Relaxed structures: I-42d AgGaSe2(101) on Pm-3m BaSnO3(110)

2 cells of AgGaSe2(101) on 3 of BaSnO3(110), with [010] along [1-10]; the film is strained by −0.9% and −2.5% in the plane and +2.0% along its normal. The learned potential PET-MAD placed the film on the substrate, for up to three pairs of terminations. DFT then relaxed up to 6 Å on each side of the interface, with the rest of the substrate held and the rest of the film rigid, and the same atoms of each slab alone.

The interface (20 Ag, 21 Ba, 20 Ga, 63 O, 40 Se and 21 Sn atoms), relaxed in r2SCAN+rVV10:
185
Lattice="0 5.8312 0 -12.3698 0 0 0 0 60.48" pbc="T T F"
O -10.307 4.471 6.943
O -6.184 4.471 6.943
O -2.061 4.471 6.943
Ba -8.245 5.684 7.952
Ba -4.122 5.684 7.952
Ba 0.001 5.684 7.952
O -8.245 2.621 8.095
O -4.122 2.621 8.095
O 0.001 2.621 8.095
Sn -10.307 2.974 8.193
Sn -6.183 2.974 8.193
Sn -2.06 2.974 8.193
O -10.308 1.304 9.391
O -6.185 1.304 9.391
O -2.061 1.304 9.391
O -10.312 4.23 9.764
O -6.188 4.23 9.764
O -2.065 4.23 9.764
O -8.247 0.017 11.023
O -4.124 0.017 11.023
O -0.001 0.017 11.023
Sn -10.309 5.826 11.027
Sn -6.185 5.826 11.027
Sn -2.062 5.826 11.027
Ba -8.249 2.889 11.073
Ba -4.126 2.889 11.073
Ba -0.003 2.889 11.073
O -10.308 1.458 12.496
O -6.185 1.458 12.496
O -2.062 1.458 12.496
O -10.308 4.373 12.496
O -6.185 4.373 12.496
O -2.062 4.373 12.496
Ba -8.246 0 13.953
Ba -4.123 0 13.953
Ba 0 0 13.953
Sn -10.308 2.916 13.953
O -8.246 2.916 13.953
Sn -6.185 2.916 13.953
O -4.123 2.916 13.953
Sn -2.062 2.916 13.953
O 0 2.916 13.953
O -10.308 1.458 15.411
O -6.185 1.458 15.411
O -2.062 1.458 15.411
O -10.308 4.373 15.411
O -6.185 4.373 15.411
O -2.062 4.373 15.411
Sn -10.308 0 16.869
O -8.246 0 16.869
Sn -6.185 0 16.869
O -4.123 0 16.869
Sn -2.062 0 16.869
O 0 0 16.869
Ba -8.246 2.916 16.869
Ba -4.123 2.916 16.869
Ba 0 2.916 16.869
O -10.308 1.458 18.327
O -6.185 1.458 18.327
O -2.062 1.458 18.327
O -10.308 4.373 18.327
O -6.185 4.373 18.327
O -2.062 4.373 18.327
Ba -8.246 0 19.785
Ba -4.123 0 19.785
Ba 0 0 19.785
Sn -10.308 2.916 19.785
O -8.246 2.916 19.785
Sn -6.185 2.916 19.785
O -4.123 2.916 19.785
Sn -2.062 2.916 19.785
O 0 2.916 19.785
O -10.308 1.458 21.242
O -6.185 1.458 21.242
O -2.062 1.458 21.242
O -10.308 4.373 21.242
O -6.185 4.373 21.242
O -2.062 4.373 21.242
O -12.36 0.025 22.681
Sn -10.28 0.002 22.727
O -4.136 0.05 22.684
Ba -12.336 2.909 22.663
Ba -8.289 2.899 22.716
Ba -4.098 2.897 22.661
O -8.225 5.799 22.702
Sn -6.176 5.822 22.7
Sn -2.081 5.829 22.683
O -2.095 4.236 23.928
O -10.293 4.33 24.147
O -6.109 4.314 24.077
O -2.097 1.346 24.28
O -10.187 1.395 24.273
O -6.261 1.28 24.368
O -12.336 2.684 25.427
Ba -0.02 5.817 25.421
Sn -6.162 2.93 25.499
Sn -2.014 2.98 25.535
O -4.102 2.675 25.582
O -8.248 2.937 25.565
Sn -10.341 2.969 25.722
Ba -8.261 5.707 25.77
Ba -4.02 5.723 25.845
O -1.812 4.57 26.603
O -6.157 4.191 26.997
O -10.603 4.645 26.958
Se -9.807 1.571 28.077
Ga -11.326 5.505 28.47
Se -1.076 1.226 28.628
Se -3.467 4.056 28.649
Ga -5.754 3.738 28.804
Se -7.792 4.663 29.568
Se -5.201 1.401 29.697
Ga -2.996 0.226 29.759
Ga -9.42 3.039 30.025
Se -11.434 4.261 30.45
Ag -1.232 2.68 30.94
Ag -6.682 0.467 31.515
Se -2.829 4.728 31.834
Se -8.979 1.64 31.906
Ag -4.786 2.7 32.155
Ag -10.938 0.007 32.444
Se -0.461 1.57 33.333
Se -6.646 4.485 33.333
Ga -2.294 0.097 33.808
Ga -8.479 3.013 33.808
Se -4.187 1.409 34.49
Se -10.372 4.324 34.49
Ga -6.079 0.097 35.175
Ga -12.264 3.013 35.175
Se -7.91 1.57 35.651
Se -1.726 4.486 35.651
Ag -9.873 0.069 36.521
Ag -3.689 2.985 36.521
Se -11.787 1.74 37.168
Se -5.602 4.656 37.168
Ag -1.333 0.073 37.816
Ag -7.518 2.989 37.816
Se -3.302 1.57 38.688
Se -9.487 4.485 38.688
Ga -5.135 0.097 39.164
Ga -11.32 3.013 39.164
Se -7.028 1.409 39.846
Se -0.843 4.324 39.846
Ga -8.92 0.097 40.53
Ga -2.735 3.013 40.53
Se -10.751 1.57 41.006
Se -4.566 4.486 41.006
Ag -0.344 0.069 41.877
Ag -6.529 2.985 41.877
Se -2.258 1.74 42.523
Se -8.443 4.656 42.523
Ag -4.174 0.073 43.171
Ag -10.359 2.989 43.171
Se -6.143 1.57 44.044
Se -12.328 4.485 44.044
Ga -7.976 0.097 44.519
Ga -1.791 3.013 44.519
Se -9.868 1.409 45.201
Se -3.684 4.324 45.201
Ga -11.761 0.097 45.886
Ga -5.576 3.013 45.886
Se -1.222 1.57 46.362
Se -7.407 4.486 46.362
Ag -3.185 0.069 47.232
Ag -9.37 2.985 47.232
Se -5.099 1.74 47.879
Se -11.284 4.656 47.879
Ag -7.015 0.073 48.527
Ag -0.83 2.989 48.527
Se -8.979 1.573 49.407
Se -2.794 4.489 49.407
Ga -10.809 0.101 49.866
Ga -4.624 3.017 49.866
Se -0.371 1.389 50.541
Se -6.556 4.305 50.541
Ga -2.221 0.029 51.333
Ga -8.406 2.944 51.333
Se -4.208 1.433 51.646
Se -10.393 4.349 51.646
Ag -6.591 0.402 52.253
Ag -0.406 3.318 52.253
Ag -9.35 0.321 52.969
Ag -3.165 3.236 52.969
Se -7.894 2.214 53.539
Se -1.709 5.129 53.539

The strained slab of I-42d AgGaSe2(101) alone (20 Ag, 20 Ga and 40 Se atoms), relaxed in r2SCAN+rVV10:
80
Lattice="0 5.8312 0 -12.3698 0 0 0 0 40.32" pbc="T T F"
Se -9.861 1.403 7.419
Se -3.676 4.318 7.418
Se -1.354 1.425 8.226
Se -7.538 4.341 8.229
Ga -11.632 0.387 8.506
Ga -5.447 3.302 8.505
Ga -3.109 0.048 9.122
Ga -9.293 2.963 9.123
Se -5.067 1.368 9.786
Se -11.254 4.283 9.784
Ag -0.946 2.724 10.459
Ag -7.131 5.644 10.461
Se -8.829 1.708 11.162
Se -2.641 4.623 11.161
Ag -10.742 0.036 11.808
Ag -4.555 2.954 11.809
Se -0.374 1.503 12.696
Se -6.559 4.419 12.696
Ga -2.207 0.03 13.171
Ga -8.392 2.946 13.171
Se -4.1 1.342 13.853
Se -10.285 4.258 13.853
Ga -5.992 0.031 14.538
Ga -12.177 2.946 14.538
Se -7.823 1.504 15.014
Se -1.639 4.42 15.014
Ag -9.786 0.003 15.884
Ag -3.602 2.918 15.884
Se -11.7 1.674 16.531
Se -5.515 4.589 16.531
Ag -1.246 0.007 17.179
Ag -7.431 2.922 17.179
Se -3.215 1.503 18.052
Se -9.4 4.419 18.052
Ga -5.048 0.03 18.527
Ga -11.233 2.946 18.527
Se -6.941 1.342 19.209
Se -0.756 4.258 19.209
Ga -8.833 0.031 19.893
Ga -2.648 2.946 19.893
Se -10.664 1.504 20.369
Se -4.479 4.42 20.369
Ag -0.257 0.003 21.24
Ag -6.442 2.918 21.24
Se -2.171 1.674 21.887
Se -8.356 4.589 21.887
Ag -4.087 0.007 22.535
Ag -10.272 2.922 22.535
Se -6.056 1.503 23.407
Se -12.241 4.419 23.407
Ga -7.889 0.03 23.882
Ga -1.704 2.946 23.882
Se -9.781 1.342 24.564
Se -3.597 4.258 24.564
Ga -11.674 0.031 25.249
Ga -5.489 2.946 25.249
Se -1.135 1.504 25.725
Se -7.32 4.42 25.725
Ag -3.098 0.003 26.595
Ag -9.283 2.918 26.595
Se -5.012 1.674 27.242
Se -11.197 4.589 27.242
Ag -6.928 0.007 27.89
Ag -0.743 2.922 27.89
Se -8.892 1.506 28.77
Se -2.707 4.422 28.77
Ga -10.722 0.035 29.23
Ga -4.537 2.95 29.23
Se -0.284 1.323 29.905
Se -6.469 4.239 29.905
Ga -8.319 2.878 30.697
Ga -2.134 5.793 30.697
Se -4.121 1.367 31.01
Se -10.306 4.282 31.01
Ag -6.504 0.336 31.616
Ag -0.319 3.251 31.616
Ag -9.263 0.254 32.332
Ag -3.078 3.17 32.332
Se -7.807 2.147 32.902
Se -1.622 5.063 32.902

The interface (20 Ag, 21 Ba, 20 Ga, 63 O, 40 Se and 21 Sn atoms), relaxed in r2SCAN+rVV10:
185
Lattice="0 5.8312 0 -12.3698 0 0 0 0 60.48" pbc="T T F"
O -10.307 4.471 6.718
O -6.184 4.471 6.718
O -2.061 4.471 6.718
Ba -8.245 5.684 7.726
Ba -4.122 5.684 7.726
Ba 0.001 5.684 7.726
O -8.245 2.621 7.87
O -4.122 2.621 7.87
O 0.001 2.621 7.87
Sn -10.307 2.974 7.967
Sn -6.183 2.974 7.967
Sn -2.06 2.974 7.967
O -10.308 1.304 9.165
O -6.185 1.304 9.165
O -2.061 1.304 9.165
O -10.312 4.23 9.538
O -6.188 4.23 9.538
O -2.065 4.23 9.538
O -8.247 0.017 10.797
O -4.124 0.017 10.797
O -0.001 0.017 10.797
Ba -8.249 2.889 10.848
Ba -4.126 2.889 10.848
Ba -0.003 2.889 10.848
Sn -10.309 5.826 10.801
Sn -6.185 5.826 10.801
Sn -2.062 5.826 10.801
O -10.308 1.458 12.27
O -6.185 1.458 12.27
O -2.062 1.458 12.27
O -10.308 4.373 12.27
O -6.185 4.373 12.27
O -2.062 4.373 12.27
Ba -8.246 0 13.728
Ba -4.123 0 13.728
Ba 0 0 13.728
Sn -10.308 2.916 13.728
O -8.246 2.916 13.728
Sn -6.185 2.916 13.728
O -4.123 2.916 13.728
Sn -2.062 2.916 13.728
O 0 2.916 13.728
O -10.308 1.458 15.185
O -6.185 1.458 15.185
O -2.062 1.458 15.185
O -10.308 4.373 15.185
O -6.185 4.373 15.185
O -2.062 4.373 15.185
Sn -10.308 0 16.643
O -8.246 0 16.643
Sn -6.185 0 16.643
O -4.123 0 16.643
Sn -2.062 0 16.643
O 0 0 16.643
Ba -8.246 2.916 16.643
Ba -4.123 2.916 16.643
Ba 0 2.916 16.643
O -10.308 1.458 18.101
O -6.185 1.458 18.101
O -2.062 1.458 18.101
O -10.308 4.373 18.101
O -6.185 4.373 18.101
O -2.062 4.373 18.101
Ba -8.246 0 19.559
Ba -4.123 0 19.559
Ba 0 0 19.559
Sn -10.308 2.916 19.559
O -8.246 2.916 19.559
Sn -6.185 2.916 19.559
O -4.123 2.916 19.559
Sn -2.062 2.916 19.559
O 0 2.916 19.559
O -10.308 1.458 21.017
O -6.185 1.458 21.017
O -2.062 1.458 21.017
O -10.308 4.373 21.017
O -6.185 4.373 21.017
O -2.062 4.373 21.017
Ba -12.352 2.896 22.443
Ba -8.256 2.913 22.439
Ba -4.128 2.894 22.43
Sn -10.315 0.009 22.497
O -8.245 0.006 22.499
Sn -6.177 0.003 22.489
O -4.116 0.036 22.462
O -0.006 0.031 22.463
Sn -2.061 5.815 22.475
O -6.119 4.257 23.749
O -10.367 4.275 23.774
O -2.066 4.259 23.798
O -10.292 1.338 24.117
O -6.199 1.306 24.129
O -2.052 1.271 24.101
O -8.249 2.855 25.206
Sn -2.062 2.889 25.271
Sn -10.306 3.018 25.337
Sn -6.184 2.991 25.294
O -12.336 2.665 25.383
O -4.14 2.657 25.368
Ba -8.258 5.801 25.522
Ba -4.087 5.692 25.634
Ba -0.037 5.728 25.633
O -6.156 4.489 26.563
O -10.341 4.564 26.578
O -2.027 4.24 26.651
Se -8.545 2.364 28.257
Ag -1.623 2.808 28.334
Se -2.337 0.403 28.506
Ag -7.073 4.4 28.651
Ag -10.013 4.56 28.901
Ag -4.094 1.844 29.679
Se -6.229 0.423 30.137
Se -12.278 3.627 30.118
Ga -8.172 1.825 30.527
Ga -1.762 5.146 30.562
Se -10.079 0.493 31.103
Se -3.671 3.756 31.262
Ga -11.827 2.001 31.869
Ga -5.701 4.815 31.972
Se -7.56 3.332 32.347
Se -1.313 0.63 32.487
Ag -3.366 2.07 33.229
Ag -9.483 4.948 33.239
Se -5.196 0.322 33.905
Se -11.381 3.237 33.905
Ag -7.112 1.988 34.553
Ag -0.927 4.904 34.553
Se -9.08 0.492 35.425
Se -2.895 3.408 35.425
Ga -10.913 1.965 35.901
Ga -4.728 4.88 35.901
Se -0.436 0.653 36.583
Se -6.621 3.568 36.583
Ga -2.329 1.965 37.267
Ga -8.514 4.88 37.267
Se -4.16 0.491 37.743
Se -10.345 3.407 37.743
Ag -6.123 1.992 38.614
Ag -12.308 4.908 38.614
Se -8.037 0.322 39.26
Se -1.852 3.237 39.26
Ag -9.952 1.988 39.908
Ag -3.767 4.904 39.908
Se -11.921 0.492 40.781
Se -5.736 3.408 40.781
Ga -1.384 1.965 41.256
Ga -7.569 4.88 41.256
Se -3.277 0.653 41.938
Se -9.462 3.568 41.938
Ga -5.17 1.965 42.623
Ga -11.354 4.88 42.623
Se -7.001 0.491 43.099
Se -0.816 3.407 43.099
Ag -8.964 1.992 43.969
Ag -2.779 4.908 43.969
Se -10.877 0.322 44.616
Se -4.692 3.237 44.616
Ag -0.423 1.988 45.264
Ag -6.608 4.904 45.264
Se -2.392 0.492 46.137
Se -8.577 3.408 46.137
Ga -4.225 1.965 46.612
Ga -10.41 4.88 46.612
Se -6.118 0.653 47.294
Se -12.303 3.568 47.294
Ga -8.01 1.965 47.979
Ga -1.826 4.88 47.979
Se -9.841 0.491 48.455
Se -3.657 3.407 48.455
Ag -11.843 1.952 49.338
Ag -5.658 4.868 49.338
Se -1.396 0.293 49.983
Se -7.581 3.209 49.983
Ag -3.108 2.17 50.691
Ag -9.293 5.085 50.691
Se -5.17 0.625 51.37
Se -11.355 3.541 51.37
Ga -7.128 1.952 52.024
Ga -0.943 4.867 52.024
Ga -10.982 1.605 52.643
Ga -4.797 4.521 52.643
Se -8.883 0.574 52.914
Se -2.698 3.49 52.914
Se -0.377 0.589 53.734
Se -6.562 3.505 53.734

The strained slab of I-42d AgGaSe2(101) alone (20 Ag, 20 Ga and 40 Se atoms), relaxed in r2SCAN+rVV10:
80
Lattice="0 5.8312 0 -12.3698 0 0 0 0 40.32" pbc="T T F"
Se -8.604 2.758 7.417
Se -2.415 5.671 7.417
Ag -0.949 1.731 7.974
Ag -7.134 4.646 7.975
Ag -3.703 1.655 8.712
Ag -9.889 4.573 8.716
Se -6.089 0.618 9.299
Se -12.274 3.533 9.302
Ga -8.073 2.023 9.615
Ga -1.888 4.938 9.617
Se -9.913 0.663 10.432
Se -3.73 3.58 10.425
Ga -11.849 1.955 11.086
Ga -5.664 4.872 11.085
Se -1.31 0.482 11.54
Se -7.491 3.395 11.538
Ag -3.262 1.979 12.444
Ag -9.441 4.886 12.449
Se -5.201 0.322 13.074
Se -11.386 3.238 13.074
Ag -7.117 1.989 13.722
Ag -0.932 4.905 13.722
Se -9.085 0.492 14.594
Se -2.901 3.408 14.594
Ga -10.918 1.965 15.069
Ga -4.733 4.881 15.069
Se -0.442 0.653 15.751
Se -6.627 3.569 15.751
Ga -2.334 1.965 16.436
Ga -8.519 4.881 16.436
Se -4.165 0.492 16.912
Se -10.35 3.408 16.912
Ag -6.128 1.993 17.782
Ag -12.313 4.909 17.782
Se -8.042 0.322 18.429
Se -1.857 3.238 18.429
Ag -9.958 1.989 19.077
Ag -3.773 4.905 19.077
Se -11.926 0.492 19.95
Se -5.741 3.408 19.95
Ga -1.389 1.965 20.425
Ga -7.574 4.881 20.425
Se -3.282 0.653 21.107
Se -9.467 3.569 21.107
Ga -5.175 1.965 21.792
Ga -11.36 4.881 21.792
Se -7.006 0.492 22.268
Se -0.821 3.408 22.268
Ag -8.969 1.993 23.138
Ag -2.784 4.909 23.138
Se -10.883 0.322 23.785
Se -4.698 3.238 23.785
Ag -0.429 1.989 24.433
Ag -6.614 4.905 24.433
Se -2.397 0.492 25.305
Se -8.582 3.408 25.305
Ga -4.23 1.965 25.78
Ga -10.415 4.881 25.78
Se -6.123 0.653 26.463
Se -12.308 3.569 26.463
Ga -8.016 1.965 27.147
Ga -1.831 4.881 27.147
Se -9.847 0.492 27.623
Se -3.662 3.408 27.623
Ag -11.849 1.953 28.506
Ag -5.664 4.868 28.506
Se -1.401 0.294 29.152
Se -7.586 3.209 29.152
Ag -3.113 2.17 29.86
Ag -9.298 5.086 29.86
Se -5.175 0.626 30.539
Se -11.36 3.542 30.539
Ga -7.133 1.952 31.193
Ga -0.949 4.868 31.193
Ga -10.987 1.606 31.812
Ga -4.803 4.521 31.812
Se -8.888 0.575 32.083
Se -2.704 3.49 32.083
Se -0.382 0.59 32.903
Se -6.567 3.505 32.903
